Relaxed surfaces of LaMgNi2 (Pmma)

Miller indices refer to the conventional cell with roughly a = 5.2 Å, b = 4.1 Å, c = 7.2 Å. A slab's termination, or an adsorbate's site, needn't be the most stable one. Unless it was free, the lattice is the bulk crystal's, which may come from another functional.

A (001) slab (4 La, 4 Mg and 8 Ni atoms), relaxed in r2SCAN:
16
Lattice="4.1039 0 0 0 5.2114 0 0 0 27.6491" pbc="T T F"
Mg 0 3.909 7.917
La 2.052 1.303 8.268
Ni 2.052 3.909 9.551
Ni 0 0.031 10.171
Ni 0 2.575 10.171
Ni 2.052 1.303 10.851
La 2.052 3.909 12.16
Mg 0 1.303 12.56
Mg 0 3.909 15.089
La 2.052 1.303 15.489
Ni 2.052 3.909 16.798
Ni 0 2.637 17.479
Ni 0 5.18 17.479
Ni 2.052 1.303 18.098
La 2.052 3.909 19.381
Mg 0 1.303 19.732
